Crystal record: Cs2PtF4Br2 (I4/mmm)

Cs2PtF4Br2 was modelled from Cs2PtF4Cl2 (I4/mmm; itself a constructed crystal) by replacing Cl by Br.

How was it computed?
VASP relaxed the cell in HSE06, with PBE PAW potentials (F, Br, Cs_sv, Pt), a 520 eV cutoff, Gaussian smearing of 0.02 eV, 25% exact exchange screened at 0.2 1/Å, and energies, forces and stresses corrected to twice the k-points along each axis by r2SCAN's change. A copy was also relaxed with r2SCAN (VASP).

Computing times, on virtual CPUs of a shared Intel Xeon server
Method | k-points | One run
HSE06 (VASP) | 3×3×3 | 5 min on 16 CPUs
r2SCAN (VASP) | 5×5×5 | 4.4 min on 2 CPUs
One run is the wall time to compute the 9-atom cell from scratch, at fixed geometry with those k-points, plus any analysis of its bands, orbitals and charges, which differs between methods. Semilocal runs correct the energies, forces and stresses of HSE06 (VASP) for a coarse k-mesh, and a single run's time leaves them out.

A machine-learned potential finds that this structure, once disturbed, distorts and gains at least 12 meV per atom. Spin-orbit coupling is left out of the properties listed below, though the crystal holds Pt. The formation energy's elemental references include the Br2 molecule. The HSE06 k-mesh is coarse, which can put its gap about 0.05 eV off.

Where are the atoms?
The crystal is tetragonal (I4/mmm). Its primitive cell in JSON:
{"lattice_angstrom": [[-3.6558, 3.6558, 4.3201], [3.6558, -3.6558, 4.3201], [3.6558, 3.6558, -4.3201]], "species": ["F", "F", "F", "F", "Br", "Br", "Cs", "Cs", "Pt"], "fractional": [[0.1891, 0.1891, 0.3783], [0.8109, 0.8109, 0.6217], [0.1891, 0.8109, 0.0], [0.8109, 0.1891, 0.0], [0.2839, 0.2839, 0.0], [0.7161, 0.7161, 0.0], [0.75, 0.25, 0.5], [0.25, 0.75, 0.5], [0.0, 0.0, 0.0]]}

What does the calculation predict?
Method | Band gap (eV) | Formation energy (eV/atom) | Volume per atom (Å³)
HSE06 | 3.01 | −1.899 | 25.66
r2SCAN | 1.71 | −2.020 | 24.21

In HSE06 the gap is direct. The Bethe-Salpeter method HSE06+BSE in the program VASP has no result, as its attraction between an electron and a hole came out nearly as large as the gap, or larger.

What is known of its stability?
At 0 K, the machine-learned potential PET-MAD-S 1.6+D3(BJ) finds no imaginary vibration in a supercell of 72 atoms.